Relaxed structures from a DFT study of the reaction O-H* + SiMe3(NMe2) → O-SiMe3* + HNMe2 (first ligand exchange) on hydroxylated bixbyite In2O3(111), with 3.4 bridging OH per nm²

They can include metastable forms and reference structures, such as a clean host or a free molecule. Learned potentials proposed many of the starting structures, and made any amorphous part.

A slab (C3H20In48O78Si), relaxed in r2SCAN+rVV10 with the first 49 atoms held:
150
Lattice="14.3236 0 0 -7.1618 12.4046 0 0 0 27.5" pbc="T T F"
H 4.276 0.312 6.001
H 11.913 3.546 6
H 5.291 8.563 6
H 0.086 6.326 6.257
H -1.729 9.163 6.256
H 1.632 9.319 6.257
O 4.125 0.157 6.938
O 12.12 3.493 6.937
O 5.232 8.755 6.94
O -0.043 6.332 7.211
O 1.694 9.202 7.21
O -1.659 9.272 7.21
O 3.449 5.996 7.622
O -3.696 6.416 7.621
O 0.241 12.394 7.621
O 8.838 3.029 7.812
O 5.363 3.233 7.812
O 7.277 6.14 7.812
O 10.528 0.13 7.859
O 2.008 3.218 7.858
O 8.942 9.052 7.859
In -1.904 5.331 8.169
In 3.492 8.091 8.17
In -1.595 11.385 8.169
In 3.666 1.933 8.328
In 7.031 1.986 8.265
In 10.812 2.209 8.328
In 9.084 5.096 8.264
In 5.364 5.319 8.264
In 7 8.26 8.328
In -0.003 8.269 8.389
In 1.7 5.216 8.525
In -3.497 8.32 8.525
In 1.79 11.269 8.525
In 0.347 2.245 8.673
In -5.394 10.978 8.673
In 5.04 11.583 8.672
O 1.87 0.644 8.817
O 12.826 1.298 8.816
O 6.782 10.46 8.818
O -0.257 4.351 9.133
O 3.517 10.007 9.134
O -3.268 10.448 9.133
O 5.279 0.783 9.196
O 11.002 4.181 9.196
O 5.198 7.437 9.195
O -1.653 7.294 9.305
O 1.667 7.327 9.305
O -0.021 10.185 9.306
O 7.313 2.248 10.328
O 5.449 4.945 10.328
O 8.718 5.212 10.328
O 10.551 1.843 10.524
O 3.479 2.343 10.525
O 7.448 8.217 10.525
O 1.941 4.881 10.69
O -3.907 8.279 10.69
O 1.959 11.645 10.692
O 0.291 2.021 10.847
O -5.56 11.139 10.849
O 5.261 11.646 10.847
In 2.056 0.872 11.169
In 5.412 1.285 11.204
In 12.536 1.346 11.166
In 10.501 4.051 11.206
In 5.563 7.07 11.205
In 6.886 10.184 11.17
In 0 4.138 11.313
In -3.582 10.332 11.313
In 3.574 10.334 11.313
In 7.16 4.135 11.368
In 8.76 1.201 11.459
In 3.818 4.217 11.463
In 1.785 6.924 11.454
In 8.902 6.988 11.463
In -2.059 7.391 11.455
In 0.266 10.486 11.454
O -0.294 6.25 11.776
O 1.892 9.023 11.771
O -1.607 9.529 11.773
O -1.934 3.387 11.946
O 5.193 9.036 11.948
O -3.265 12.383 11.949
O 6.874 0.05 12.125
O 10.841 5.932 12.133
O 3.764 6.424 12.132
O 5.598 3.042 12.375
O 8.888 3.33 12.377
O 6.994 6.034 12.377
O 12.646 0.941 13.306
O 1.649 0.977 13.313
O 7.179 10.483 13.315
O 9.131 0.851 13.463
O 0.265 3.944 13.49
O 3.326 4.07 13.464
O 9.022 7.487 13.465
O -3.881 10.199 13.491
O 3.608 10.656 13.492
O 1.491 6.976 13.802
O -1.862 7.622 13.809
O 0.366 10.207 13.793
In 2.102 9.08 13.95
In -0.347 6.029 13.957
In -1.769 9.687 13.952
In -1.696 3.052 14.108
In 5.36 9.408 14.11
In -3.674 12.341 14.111
In 14.318 0 14.211
In 7.325 0.012 14.306
In 3.5 6.051 14.328
In 10.652 6.346 14.328
In 5.233 3.164 14.449
In 10.833 0.173 14.455
In 1.893 2.929 14.464
In 8.963 2.952 14.452
In 7.283 6.286 14.451
In 8.75 9.297 14.467
O -2.007 5.053 14.775
O 3.783 8.14 14.78
O -1.781 11.61 14.782
O 7.051 2.119 14.885
O 8.959 5.049 14.893
O 5.469 5.234 14.892
O 3.677 1.834 15.041
O 10.891 2.261 15.04
O 6.91 8.298 15.044
O 0.026 1.938 15.402
O -5.498 11.407 15.404
O 5.456 11.475 15.401
O 2.177 4.779 15.697
O -4.112 8.127 15.7
O 1.919 11.926 15.711
H -0.115 1.945 16.355
H 5.498 11.392 16.36
H -5.419 11.522 16.357
H 0.365 9.342 16.509
H 2.36 4.743 16.64
H -4.24 7.98 16.642
H 2.086 8.901 16.693
C 1.264 9.494 17.116
Si 1.706 11.318 17.216
H -0.608 12.144 17.465
H 4.034 10.726 17.825
C 0.315 12.241 18.048
H 10.903 0.063 18.069
H 7.703 0.903 18.118
H 1.059 9.072 18.104
C 3.31 11.468 18.177
H 0.112 11.867 19.055
H 3.162 11.285 19.244

A slab (C3H20In48O78Si), relaxed in r2SCAN+rVV10 with the first 49 atoms held:
150
Lattice="14.3236 0 0 -7.1618 12.4046 0 0 0 27.5" pbc="T T F"
H 4.276 0.312 6.001
H 11.913 3.546 6
H 5.291 8.563 6
H 0.086 6.326 6.257
H -1.729 9.163 6.256
H 1.632 9.319 6.257
O 4.125 0.157 6.938
O 12.12 3.493 6.937
O 5.232 8.755 6.94
O -0.043 6.332 7.211
O 1.694 9.202 7.21
O -1.659 9.272 7.21
O 3.449 5.996 7.621
O -3.697 6.417 7.621
O 0.241 12.394 7.621
O 8.838 3.029 7.812
O 5.363 3.233 7.812
O 7.277 6.14 7.812
O 10.528 0.131 7.859
O 2.008 3.218 7.858
O 8.942 9.053 7.859
In -1.904 5.331 8.169
In 3.492 8.091 8.17
In -1.595 11.385 8.169
In 3.666 1.933 8.328
In 7.031 1.986 8.265
In 10.812 2.209 8.328
In 9.084 5.096 8.264
In 5.364 5.319 8.264
In 7 8.26 8.328
In -0.003 8.269 8.389
In 1.7 5.216 8.525
In -3.497 8.32 8.525
In 1.79 11.269 8.525
In 0.347 2.245 8.673
In -5.394 10.978 8.673
In 5.04 11.583 8.672
O 1.87 0.644 8.817
O 12.826 1.298 8.816
O 6.782 10.46 8.818
O -0.257 4.351 9.133
O 3.517 10.007 9.134
O -3.268 10.448 9.133
O 5.279 0.783 9.196
O 11.002 4.181 9.196
O 5.197 7.437 9.195
O -1.653 7.294 9.305
O 1.667 7.327 9.305
O -0.021 10.185 9.306
O 7.328 2.224 10.341
O 5.45 4.941 10.328
O 8.723 5.187 10.34
O 10.543 1.836 10.542
O 3.472 2.345 10.528
O 7.448 8.206 10.523
O 1.942 4.885 10.683
O -3.903 8.278 10.694
O 1.956 11.648 10.703
O 0.303 2.036 10.836
O -5.55 11.141 10.832
O 5.258 11.648 10.848
In 12.552 1.363 11.133
In 2.044 0.867 11.183
In 5.388 1.304 11.189
In 10.497 4.041 11.207
In 5.564 7.088 11.219
In 6.893 10.18 11.18
In 0.001 4.15 11.305
In -3.582 10.336 11.316
In 3.575 10.318 11.314
In 7.159 4.117 11.366
In 1.779 6.922 11.448
In 0.267 10.48 11.435
In 8.778 1.179 11.529
In 3.814 4.227 11.46
In 8.901 6.98 11.464
In -2.062 7.391 11.459
O -0.293 6.261 11.77
O 1.844 9.021 11.768
O -1.59 9.54 11.79
O -1.93 3.417 11.922
O 5.194 9.052 11.982
O -3.268 12.391 11.963
O 6.863 0.052 12.09
O 10.837 5.923 12.132
O 3.757 6.43 12.124
O 5.598 3.036 12.384
O 8.892 3.256 12.394
O 6.992 6.014 12.374
O 12.69 1.021 13.241
O 1.607 0.959 13.325
O 7.283 10.445 13.267
O 0.275 3.968 13.475
O 3.313 4.079 13.46
O 9.026 7.46 13.467
O -3.868 10.176 13.48
O 3.491 10.654 13.455
O 9.098 0.74 13.639
O 1.487 6.982 13.806
O -1.859 7.62 13.797
In 2.093 9.068 13.937
O 0.365 10.259 13.925
In -0.347 6.037 13.952
In -1.781 9.682 13.97
In -1.671 3.074 14.09
In -3.745 12.33 14.122
In 7.143 0.074 14.204
In 5.378 9.505 14.193
In 3.503 6.07 14.328
In 10.65 6.335 14.328
In 7.117 12.347 14.253
In 11.023 0.145 14.367
In 5.187 3.186 14.449
In 7.273 6.292 14.448
In 1.872 2.927 14.462
In 8.956 2.939 14.472
In 8.752 9.281 14.455
O -2.002 5.061 14.781
O 3.793 8.152 14.763
O -1.846 11.62 14.79
O 7.014 2.124 14.885
O 8.945 5.029 14.89
O 5.46 5.238 14.896
O 3.655 1.838 15.035
O 10.904 2.284 15.028
O 6.921 8.287 15.045
O 5.478 11.426 15.23
O 0.009 1.972 15.392
O -5.455 11.387 15.407
O 2.176 4.789 15.691
O -4.084 8.116 15.691
H -0.133 1.971 16.345
H -5.418 11.488 16.364
O 9.965 0.243 16.459
H 10.286 1.169 16.485
H 2.353 4.756 16.636
H -4.232 7.966 16.629
H 2.982 9.522 16.586
H 1.311 10.167 16.637
C 2.235 10.029 17.21
H 5.257 11.27 17.613
Si 2.864 11.666 17.828
H 2.005 9.353 18.037
C 4.61 11.567 18.445
H 7.864 0.097 18.697
H 12.116 0.129 18.825
C 8.877 -0.001 19.094
H 4.709 10.84 19.254
H 9.213 0.992 19.404
H 1.667 11.781 19.99

A slab (C5H27In48NO78Si), relaxed in r2SCAN+rVV10 with the first 49 atoms held:
160
Lattice="14.3236 0 0 -7.1618 12.4046 0 0 0 27.5" pbc="T T F"
H 4.276 0.312 6.001
H 11.913 3.546 6
H 5.291 8.563 6
H 0.086 6.326 6.257
H -1.729 9.163 6.256
H 1.632 9.319 6.257
O 4.125 0.157 6.938
O 12.12 3.493 6.937
O 5.232 8.755 6.94
O -0.043 6.332 7.211
O 1.694 9.202 7.21
O -1.659 9.272 7.21
O 3.449 5.996 7.621
O -3.697 6.417 7.621
O 0.241 12.394 7.621
O 8.838 3.029 7.812
O 5.363 3.233 7.812
O 7.277 6.14 7.812
O 10.528 0.131 7.859
O 2.008 3.218 7.858
O 8.942 9.053 7.859
In -1.904 5.331 8.169
In 3.492 8.091 8.17
In -1.595 11.385 8.169
In 3.666 1.933 8.328
In 7.031 1.986 8.265
In 10.812 2.209 8.328
In 9.084 5.096 8.264
In 5.364 5.319 8.264
In 7 8.26 8.328
In -0.003 8.269 8.389
In 1.7 5.216 8.525
In -3.497 8.32 8.525
In 1.79 11.269 8.525
In 0.347 2.245 8.673
In -5.394 10.978 8.673
In 5.04 11.583 8.672
O 1.87 0.644 8.817
O 12.826 1.298 8.816
O 6.782 10.46 8.818
O -0.257 4.351 9.133
O 3.517 10.007 9.134
O -3.268 10.448 9.133
O 5.279 0.783 9.196
O 11.002 4.181 9.196
O 5.197 7.437 9.195
O -1.653 7.294 9.305
O 1.667 7.327 9.305
O -0.021 10.185 9.306
O 7.313 2.245 10.329
O 5.447 4.945 10.328
O 8.719 5.212 10.329
O 10.553 1.843 10.527
O 3.481 2.342 10.525
O 7.446 8.216 10.523
O 1.94 4.882 10.691
O -3.906 8.277 10.688
O 1.959 11.647 10.69
O 0.289 2.022 10.845
O -5.558 11.138 10.848
O 5.26 11.647 10.847
In 2.055 0.873 11.165
In 5.413 1.28 11.207
In 12.537 1.343 11.174
In 10.504 4.05 11.207
In 5.56 7.071 11.205
In 6.885 10.184 11.167
In -0.001 4.137 11.314
In -3.577 10.328 11.31
In 3.573 10.336 11.313
In 7.16 4.135 11.365
In 8.76 1.2 11.462
In 3.817 4.216 11.462
In 1.783 6.926 11.455
In 8.9 6.989 11.462
In -2.059 7.391 11.455
In 0.27 10.489 11.453
O -0.295 6.251 11.778
O 1.89 9.025 11.775
O -1.595 9.524 11.769
O 5.189 9.035 11.947
O -1.934 3.384 11.952
O -3.267 12.379 11.95
O 6.874 0.046 12.135
O 10.84 5.933 12.135
O 3.761 6.424 12.132
O 5.6 3.04 12.374
O 8.887 3.332 12.377
O 6.99 6.032 12.376
O 12.658 0.936 13.32
O 1.648 0.999 13.299
O 7.176 10.478 13.303
O 9.132 0.848 13.464
O 0.267 3.948 13.492
O 3.33 4.071 13.466
O 9.013 7.494 13.462
O -3.857 10.172 13.481
O 3.602 10.663 13.488
O 1.488 6.98 13.811
O -1.868 7.626 13.82
O 0.374 10.211 13.811
In -1.753 9.692 13.947
In -0.351 6.031 13.958
In 2.112 9.087 13.953
In -1.689 3.05 14.114
In 5.364 9.415 14.109
In -3.695 12.326 14.107
In -7.146 12.396 14.22
In 7.33 0.009 14.327
In 3.5 6.053 14.326
In 10.648 6.352 14.327
In 8.966 2.956 14.449
In 5.238 3.167 14.445
In 7.282 6.296 14.447
In 10.839 0.174 14.461
In 1.895 2.928 14.459
In 8.757 9.312 14.466
O -2.01 5.053 14.775
O 3.788 8.141 14.776
O -1.787 11.615 14.785
O 7.055 2.123 14.899
O 8.955 5.053 14.897
O 5.471 5.237 14.895
O 3.686 1.83 15.037
O 10.892 2.266 15.043
O 6.915 8.307 15.058
O 0.034 1.942 15.408
O -5.48 11.415 15.353
O 5.457 11.442 15.397
O 2.186 4.773 15.704
O -4.146 8.096 15.741
O 1.93 11.907 15.706
H 5.509 11.309 16.35
H -5.303 11.561 16.333
H -0.099 1.944 16.362
H 2.369 4.74 16.647
H -4.476 7.825 16.603
H 1.87 12.138 16.638
H -2.845 11.36 17.046
H 3.349 1.14 17.236
H 7.655 9.295 17.38
H 13.883 0.049 17.578
H -3.716 9.936 17.608
C -3.481 10.973 17.849
N -4.71 11.769 17.94
C 2.777 0.787 18.1
H 1.862 1.381 18.161
C 7.938 9.394 18.433
H 8.78 8.725 18.626
C 6.833 12.249 18.647
H -2.9 11.002 18.783
Si -6.007 11.145 18.949
H 3.365 0.972 19.01
H 7.097 9.016 19.022
H 5.915 11.769 18.996
H -0.253 0.805 19.161
C -5.547 11.193 20.761
H -4.69 10.549 20.971
H -5.289 12.206 21.079
H 7.948 10.853 21.386

A slab (C5H27In48NO78Si), relaxed in r2SCAN+rVV10 with the first 49 atoms held:
160
Lattice="14.3236 0 0 -7.1618 12.4046 0 0 0 27.5" pbc="T T F"
H 4.276 0.312 6.001
H 11.913 3.546 6
H 5.291 8.563 6
H 0.086 6.326 6.257
H -1.729 9.163 6.256
H 1.632 9.319 6.257
O 4.125 0.157 6.938
O 12.12 3.493 6.937
O 5.232 8.755 6.94
O -0.043 6.332 7.211
O 1.694 9.202 7.21
O -1.659 9.272 7.21
O 3.449 5.996 7.621
O -3.697 6.417 7.621
O 0.241 12.394 7.621
O 8.838 3.029 7.812
O 5.363 3.233 7.812
O 7.277 6.14 7.812
O 10.528 0.131 7.859
O 2.008 3.218 7.858
O 8.942 9.053 7.859
In -1.904 5.331 8.169
In 3.492 8.091 8.17
In -1.595 11.385 8.169
In 3.666 1.933 8.328
In 7.031 1.986 8.265
In 10.812 2.209 8.328
In 9.084 5.096 8.264
In 5.364 5.319 8.264
In 7 8.26 8.328
In -0.003 8.269 8.389
In 1.7 5.216 8.525
In -3.497 8.32 8.525
In 1.79 11.269 8.525
In 0.347 2.245 8.673
In -5.394 10.978 8.673
In 5.04 11.583 8.672
O 1.87 0.644 8.817
O 12.826 1.298 8.816
O 6.782 10.46 8.818
O -0.257 4.351 9.133
O 3.517 10.007 9.134
O -3.268 10.448 9.133
O 5.279 0.783 9.196
O 11.002 4.181 9.196
O 5.197 7.437 9.195
O -1.653 7.294 9.305
O 1.667 7.327 9.305
O -0.021 10.185 9.306
O 7.314 2.245 10.329
O 5.449 4.945 10.328
O 8.718 5.212 10.328
O 10.551 1.844 10.523
O 3.479 2.34 10.526
O 7.446 8.215 10.525
O 1.94 4.879 10.689
O -3.907 8.28 10.691
O 1.957 11.645 10.688
O 0.291 2.021 10.847
O -5.558 11.139 10.846
O 5.26 11.646 10.848
In 2.054 0.871 11.173
In 5.416 1.28 11.207
In 12.535 1.347 11.167
In 10.503 4.052 11.205
In 5.56 7.075 11.208
In 6.886 10.185 11.166
In -0.001 4.137 11.313
In -3.58 10.333 11.314
In 3.57 10.336 11.313
In 7.16 4.134 11.366
In 8.762 1.199 11.462
In 3.819 4.214 11.458
In 1.783 6.922 11.451
In 8.901 6.988 11.462
In -2.058 7.394 11.456
In 0.267 10.488 11.455
O -0.294 6.251 11.775
O 1.883 9.02 11.77
O -1.602 9.53 11.777
O -1.935 3.391 11.946
O 5.19 9.043 11.952
O -3.266 12.384 11.951
O 6.878 0.047 12.135
O 10.841 5.933 12.133
O 3.761 6.422 12.129
O 5.602 3.038 12.377
O 8.888 3.332 12.376
O 6.99 6.032 12.377
O 12.646 0.95 13.304
O 1.641 0.974 13.318
O 7.198 10.475 13.301
O 9.144 0.849 13.461
O 0.267 3.946 13.49
O 3.328 4.066 13.46
O 9.018 7.483 13.465
O -3.876 10.194 13.491
O 3.575 10.656 13.487
O 1.491 6.97 13.811
O -1.864 7.623 13.812
O 0.376 10.205 13.82
In 2.107 9.071 13.945
In -0.351 6.028 13.954
In -1.763 9.69 13.957
In -1.695 3.049 14.109
In 5.362 9.44 14.114
In -3.677 12.339 14.113
In 7.144 12.393 14.218
In 7.337 0.005 14.326
In 3.502 6.043 14.321
In 10.65 6.345 14.328
In 8.971 2.949 14.447
In 5.239 3.159 14.449
In 7.282 6.286 14.448
In 10.843 0.164 14.472
In 1.892 2.926 14.459
In 8.751 9.297 14.459
O -2.009 5.051 14.776
O 3.796 8.132 14.763
O -1.782 11.616 14.773
O 7.059 2.12 14.897
O 8.959 5.047 14.894
O 5.47 5.23 14.899
O 3.677 1.835 15.043
O 6.908 8.3 15.047
O 10.895 2.261 15.06
O 0.021 1.943 15.406
O -5.493 11.404 15.397
O 5.456 11.438 15.357
O 2.183 4.772 15.704
O -4.122 8.122 15.706
O 1.911 11.956 15.746
H -0.122 1.969 16.357
H 5.493 11.309 16.352
H -5.441 11.523 16.351
H 2.411 4.71 16.636
H -4.268 7.964 16.643
H 1.822 12.39 16.6
H 3.567 8.916 16.863
H 6.512 8.457 17.331
H 12.078 0.882 17.619
H 0.076 0.09 17.742
H 2.677 10.187 17.711
C 3.353 9.34 17.851
H 7.565 10.796 18.136
N 5.531 11.316 18.081
H 3.628 12.208 18.152
C 11.834 0.072 18.317
C 6.234 8.48 18.392
H 2.814 8.579 18.423
C 6.922 11.647 18.364
H 5.825 7.494 18.634
Si 4.936 9.769 18.726
H 7.135 8.61 18.996
H 11.932 0.463 19.339
H 7.087 11.936 19.413
C 4.644 9.957 20.567
H 3.843 10.67 20.78
H 4.353 9 21.007
H 5.542 10.297 21.09

A slab (C5H27In48NO78Si), relaxed in r2SCAN+rVV10 with the first 49 atoms held:
160
Lattice="14.3236 0 0 -7.1618 12.4046 0 0 0 27.5" pbc="T T F"
H 4.276 0.312 6.001
H 11.913 3.546 6
H 5.291 8.563 6
H 0.086 6.326 6.257
H -1.729 9.163 6.256
H 1.632 9.319 6.257
O 4.125 0.157 6.938
O 12.12 3.493 6.937
O 5.232 8.755 6.94
O -0.043 6.332 7.211
O 1.694 9.202 7.21
O -1.659 9.272 7.21
O 3.449 5.996 7.621
O -3.697 6.417 7.621
O 0.241 12.394 7.621
O 8.838 3.029 7.812
O 5.363 3.233 7.812
O 7.277 6.14 7.812
O 10.528 0.131 7.859
O 2.008 3.218 7.858
O 8.942 9.053 7.859
In -1.904 5.331 8.169
In 3.492 8.091 8.17
In -1.595 11.385 8.169
In 3.666 1.933 8.328
In 7.031 1.986 8.265
In 10.812 2.209 8.328
In 9.084 5.096 8.264
In 5.364 5.319 8.264
In 7 8.26 8.328
In -0.003 8.269 8.389
In 1.7 5.216 8.525
In -3.497 8.32 8.525
In 1.79 11.269 8.525
In 0.347 2.245 8.673
In -5.394 10.978 8.673
In 5.04 11.583 8.672
O 1.87 0.644 8.817
O 12.826 1.298 8.816
O 6.782 10.46 8.818
O -0.257 4.351 9.133
O 3.517 10.007 9.134
O -3.268 10.448 9.133
O 5.279 0.783 9.196
O 11.002 4.181 9.196
O 5.197 7.437 9.195
O -1.653 7.294 9.305
O 1.667 7.327 9.305
O -0.021 10.185 9.306
O 7.314 2.245 10.329
O 5.448 4.945 10.328
O 8.718 5.211 10.328
O 10.551 1.844 10.523
O 3.479 2.341 10.526
O 7.446 8.215 10.525
O 1.94 4.881 10.689
O -3.907 8.28 10.69
O 1.957 11.645 10.688
O 0.291 2.022 10.847
O -5.558 11.139 10.845
O 5.26 11.647 10.848
In 2.054 0.871 11.173
In 5.415 1.281 11.207
In 12.536 1.347 11.167
In 10.501 4.05 11.205
In 5.56 7.075 11.208
In 6.887 10.184 11.165
In -0.001 4.138 11.313
In -3.58 10.333 11.313
In 3.57 10.336 11.313
In 7.159 4.133 11.366
In 8.762 1.198 11.463
In 3.818 4.215 11.46
In 1.784 6.923 11.452
In 8.901 6.987 11.462
In -2.059 7.393 11.455
In 0.266 10.489 11.455
O -0.294 6.251 11.776
O 1.883 9.02 11.769
O -1.603 9.53 11.776
O -1.935 3.391 11.946
O 5.191 9.042 11.952
O -3.266 12.384 11.951
O 6.877 0.047 12.135
O 10.841 5.933 12.133
O 3.761 6.423 12.131
O 5.6 3.039 12.377
O 8.888 3.332 12.377
O 6.99 6.032 12.376
O 1.642 0.973 13.318
O 12.646 0.951 13.304
O 7.198 10.475 13.3
O 9.143 0.848 13.462
O 0.266 3.946 13.491
O 3.327 4.068 13.462
O 9.018 7.482 13.465
O -3.876 10.193 13.489
O 3.577 10.658 13.483
O 1.49 6.973 13.811
O -1.865 7.622 13.811
O 0.372 10.205 13.815
In 2.106 9.077 13.946
In -0.351 6.029 13.955
In -1.765 9.689 13.956
In -1.697 3.051 14.108
In 5.361 9.439 14.113
In -3.677 12.338 14.113
In 7.144 12.392 14.217
In 7.334 0.005 14.325
In 3.501 6.047 14.323
In 10.65 6.345 14.327
In 8.97 2.948 14.448
In 5.236 3.16 14.449
In 7.282 6.285 14.447
In 10.844 0.164 14.47
In 1.892 2.925 14.46
In 8.751 9.297 14.458
O -2.009 5.052 14.777
O 3.792 8.137 14.768
O -1.783 11.614 14.775
O 7.057 2.12 14.897
O 8.958 5.046 14.895
O 5.469 5.232 14.899
O 3.676 1.835 15.043
O 6.908 8.3 15.045
O 10.895 2.261 15.059
O 0.026 1.942 15.407
O -5.493 11.402 15.397
O 5.457 11.437 15.357
O 2.182 4.775 15.704
O -4.12 8.125 15.705
O 1.913 11.937 15.731
H -0.114 1.969 16.359
H 5.499 11.306 16.351
H -5.436 11.519 16.351
H 2.402 4.718 16.638
H -4.271 7.965 16.641
H 1.826 12.304 16.616
H 3.53 9.035 16.864
H 6.509 8.466 17.314
H 12.1 0.881 17.603
H 0.09 0.084 17.733
C 3.35 9.349 17.898
H 2.621 10.161 17.888
H 7.574 10.793 18.144
N 5.541 11.317 18.082
H 3.641 12.216 18.129
C 11.845 0.077 18.304
H 2.89 8.501 18.415
C 6.235 8.477 18.376
C 6.933 11.648 18.364
H 5.816 7.492 18.604
Si 4.952 9.773 18.739
H 7.14 8.588 18.978
H 11.934 0.474 19.324
H 7.098 11.946 19.41
C 4.698 9.96 20.586
H 3.923 10.693 20.818
H 4.392 9.01 21.03
H 5.615 10.273 21.09

A slab (C5H27In48NO78Si), relaxed in r2SCAN+rVV10 with the first 49 atoms held:
160
Lattice="14.3236 0 0 -7.1618 12.4046 0 0 0 27.5" pbc="T T F"
H 4.276 0.312 6.001
H 11.913 3.546 6
H 5.291 8.563 6
H 0.086 6.326 6.257
H -1.729 9.163 6.256
H 1.632 9.319 6.257
O 4.125 0.157 6.938
O 12.12 3.493 6.937
O 5.232 8.755 6.94
O -0.043 6.332 7.211
O 1.694 9.202 7.21
O -1.659 9.272 7.21
O 3.449 5.996 7.622
O -3.696 6.416 7.621
O 0.241 12.394 7.621
O 8.838 3.029 7.812
O 5.363 3.233 7.812
O 7.277 6.14 7.812
O 10.528 0.13 7.859
O 2.008 3.218 7.858
O 8.942 9.052 7.859
In -1.904 5.331 8.169
In 3.492 8.091 8.17
In -1.595 11.385 8.169
In 3.666 1.933 8.328
In 7.031 1.986 8.265
In 10.812 2.209 8.328
In 9.084 5.096 8.264
In 5.364 5.319 8.264
In 7 8.26 8.328
In -0.003 8.269 8.389
In 1.7 5.216 8.525
In -3.497 8.32 8.525
In 1.79 11.269 8.525
In 0.347 2.245 8.673
In -5.394 10.978 8.673
In 5.04 11.583 8.672
O 1.87 0.644 8.817
O 12.826 1.298 8.816
O 6.782 10.46 8.818
O -0.257 4.351 9.133
O 3.517 10.007 9.134
O -3.268 10.448 9.133
O 5.279 0.783 9.196
O 11.002 4.181 9.196
O 5.198 7.437 9.195
O -1.653 7.294 9.305
O 1.667 7.327 9.305
O -0.021 10.185 9.306
O 7.313 2.245 10.329
O 5.447 4.945 10.328
O 8.719 5.212 10.329
O 10.553 1.843 10.527
O 3.481 2.342 10.525
O 7.447 8.215 10.523
O 1.939 4.882 10.691
O -3.906 8.277 10.688
O 1.959 11.646 10.69
O 0.289 2.022 10.845
O -5.558 11.138 10.848
O 5.26 11.647 10.847
In 2.055 0.873 11.166
In 5.413 1.279 11.208
In 12.537 1.343 11.174
In 10.503 4.05 11.207
In 5.56 7.07 11.205
In 6.885 10.183 11.166
In -0.001 4.137 11.315
In -3.577 10.329 11.31
In 3.573 10.336 11.312
In 7.16 4.134 11.365
In 8.76 1.2 11.463
In 3.817 4.216 11.462
In 1.783 6.926 11.455
In 8.901 6.989 11.462
In -2.059 7.392 11.455
In 0.27 10.489 11.453
O -0.295 6.251 11.777
O 1.889 9.024 11.775
O -1.596 9.526 11.77
O 5.188 9.034 11.945
O -1.934 3.384 11.951
O -3.268 12.38 11.951
O 6.874 0.046 12.134
O 10.84 5.933 12.135
O 3.76 6.422 12.133
O 5.6 3.04 12.375
O 8.887 3.332 12.377
O 6.99 6.032 12.376
O 12.658 0.936 13.32
O 1.648 0.999 13.301
O 7.175 10.477 13.301
O 9.132 0.848 13.464
O 0.267 3.949 13.493
O 3.329 4.069 13.466
O 9.013 7.494 13.462
O -3.858 10.174 13.481
O 3.602 10.663 13.487
O 1.488 6.979 13.812
O -1.868 7.626 13.818
O 0.374 10.211 13.811
In -1.754 9.693 13.948
In -0.352 6.032 13.957
In 2.111 9.087 13.953
In -1.69 3.05 14.114
In 5.363 9.414 14.108
In -3.696 12.327 14.11
In -7.147 12.394 14.22
In 7.33 0.009 14.327
In 3.499 6.052 14.327
In 10.647 6.353 14.327
In 8.966 2.956 14.45
In 5.237 3.165 14.446
In 7.281 6.295 14.447
In 10.839 0.174 14.461
In 1.894 2.928 14.46
In 8.757 9.312 14.465
O -2.011 5.054 14.774
O 3.787 8.14 14.776
O -1.788 11.616 14.786
O 7.055 2.123 14.897
O 8.956 5.054 14.897
O 5.47 5.236 14.895
O 3.684 1.83 15.044
O 10.892 2.266 15.044
O 6.914 8.306 15.057
O 0.034 1.943 15.408
O -5.485 11.412 15.351
O 5.457 11.441 15.396
O 2.184 4.774 15.706
O -4.141 8.101 15.737
O 1.932 11.905 15.705
H 5.512 11.311 16.348
H -5.326 11.55 16.338
H -0.098 1.95 16.362
H 2.386 4.732 16.645
H -4.469 7.835 16.602
H 1.875 12.128 16.639
H -2.886 11.438 17.068
H 3.209 1.17 17.249
H 7.649 9.233 17.35
H 13.832 0.025 17.624
H -3.696 9.976 17.622
C -3.511 11.023 17.866
N -4.777 11.762 17.946
C 2.641 0.793 18.106
H 1.698 1.342 18.157
C 7.954 9.322 18.398
H 8.827 8.685 18.558
C 6.755 12.136 18.675
H -2.941 11.078 18.804
Si -6.049 11.074 18.946
H 5.848 11.59 18.947
H 3.209 1.009 19.023
H 7.143 8.898 18.998
H 13.931 0.646 19.271
C -5.578 11.094 20.755
H -4.696 10.477 20.943
H -5.355 12.107 21.1
H 7.936 10.705 21.378
